Relaxed surfaces of MnO (Fm-3m)

Miller indices refer to the conventional cell with roughly a = 4.4 Å. A slab's termination, or an adsorbate's site, needn't be the most stable one. Unless it was free, the lattice is the bulk crystal's, which may come from another functional.

A (100) slab with CO added as an adsorbate (CMn16O17), relaxed in r2SCAN+U with the first 8 atoms held:
34
Lattice="-6.3237 0 0 -3.1618 -6.2397 0 0 0 20.9417" pbc="T T F"
Mn -7.909 -4.728 5.927
Mn -4.749 -4.725 5.928
O -6.326 -3.157 5.909
O -3.166 -3.155 5.912
Mn -4.745 -1.608 5.926
Mn -1.583 -1.608 5.926
O -6.327 -0.036 5.911
O -3.168 -0.036 5.911
Mn -6.326 -6.231 8.107
Mn -3.164 -6.233 8.106
O -7.908 -4.672 8.115
O -4.745 -4.672 8.114
Mn -6.327 -3.112 8.106
Mn -3.164 -3.113 8.109
O -4.745 -1.555 8.114
O -1.584 -1.555 8.115
O -6.326 -6.196 10.321
O -3.163 -6.194 10.321
Mn -7.912 -4.633 10.337
Mn -4.74 -4.633 10.333
O -6.327 -3.075 10.323
O -3.161 -3.077 10.344
Mn -4.742 -1.517 10.331
Mn -1.585 -1.518 10.335
Mn -6.323 -6.139 12.505
Mn -3.162 -6.143 12.504
O -7.896 -4.606 12.537
O -4.762 -4.605 12.52
Mn -6.318 -3.024 12.498
O -4.748 -1.465 12.522
O -1.563 -1.465 12.531
Mn -3.177 -3.013 12.563
C -2.61 -3.129 14.874
O -1.875 -3.171 15.731

A (100) slab with H2O added as an adsorbate (H2Mn16O17), relaxed in r2SCAN+U with the first 8 atoms held:
35
Lattice="-6.3237 0 0 -3.1618 -6.2397 0 0 0 20.9417" pbc="T T F"
Mn -7.909 -4.728 5.927
Mn -4.749 -4.725 5.928
O -6.326 -3.157 5.909
O -3.166 -3.155 5.912
Mn -4.745 -1.608 5.926
Mn -1.583 -1.608 5.926
O -6.327 -0.036 5.911
O -3.168 -0.036 5.911
Mn -6.326 -6.233 8.11
Mn -3.161 -6.234 8.104
O -7.906 -4.677 8.115
O -4.744 -4.672 8.113
Mn -6.324 -3.107 8.113
Mn -3.162 -3.115 8.109
O -4.742 -1.553 8.114
O -1.583 -1.552 8.112
O -3.179 -6.2 10.323
Mn -7.898 -4.636 10.334
Mn -4.758 -4.647 10.32
O -6.335 -3.071 10.32
O -3.136 -3.069 10.331
Mn -4.72 -1.497 10.333
Mn -1.599 -1.505 10.327
O -6.311 -6.196 10.353
Mn -3.165 -6.109 12.483
O -7.981 -4.571 12.532
O -4.747 -4.594 12.508
Mn -6.233 -3.068 12.504
Mn -3.204 -3.04 12.521
O -4.707 -1.496 12.466
O -1.38 -1.583 12.622
Mn -6.482 -6.032 12.722
H -1.825 -1.241 13.609
O -2.63 -0.709 14.466
H -2.208 -0.255 15.196

A (100) slab with H2O added as an adsorbate (H2Mn16O17), relaxed in r2SCAN+U with the first 8 atoms held:
35
Lattice="-6.3237 0 0 -3.1618 -6.2397 0 0 0 20.9417" pbc="T T F"
Mn -7.909 -4.728 5.927
Mn -4.749 -4.725 5.928
O -6.326 -3.157 5.909
O -3.166 -3.155 5.912
Mn -4.745 -1.608 5.926
Mn -1.583 -1.608 5.926
O -6.327 -0.036 5.911
O -3.168 -0.036 5.911
Mn -6.328 -6.236 8.111
Mn -3.169 -6.235 8.106
O -7.909 -4.678 8.116
O -4.749 -4.674 8.116
Mn -6.33 -3.11 8.11
Mn -3.166 -3.114 8.108
O -4.747 -1.554 8.115
O -1.587 -1.554 8.116
O -6.322 -6.201 10.346
O -3.177 -6.201 10.324
Mn -7.906 -4.64 10.329
Mn -4.758 -4.643 10.333
O -6.333 -3.078 10.323
O -3.16 -3.075 10.326
Mn -4.74 -1.513 10.333
Mn -1.597 -1.515 10.351
Mn -3.169 -6.141 12.484
O -7.944 -4.584 12.522
O -4.74 -4.585 12.534
Mn -6.307 -3.034 12.509
Mn -3.179 -3.031 12.503
O -4.747 -1.484 12.507
Mn -6.407 -6.096 12.603
O -1.522 -1.523 12.589
H -1.976 -0.977 14.193
O -2.589 -0.422 14.747
H -5.208 -5.953 15.108
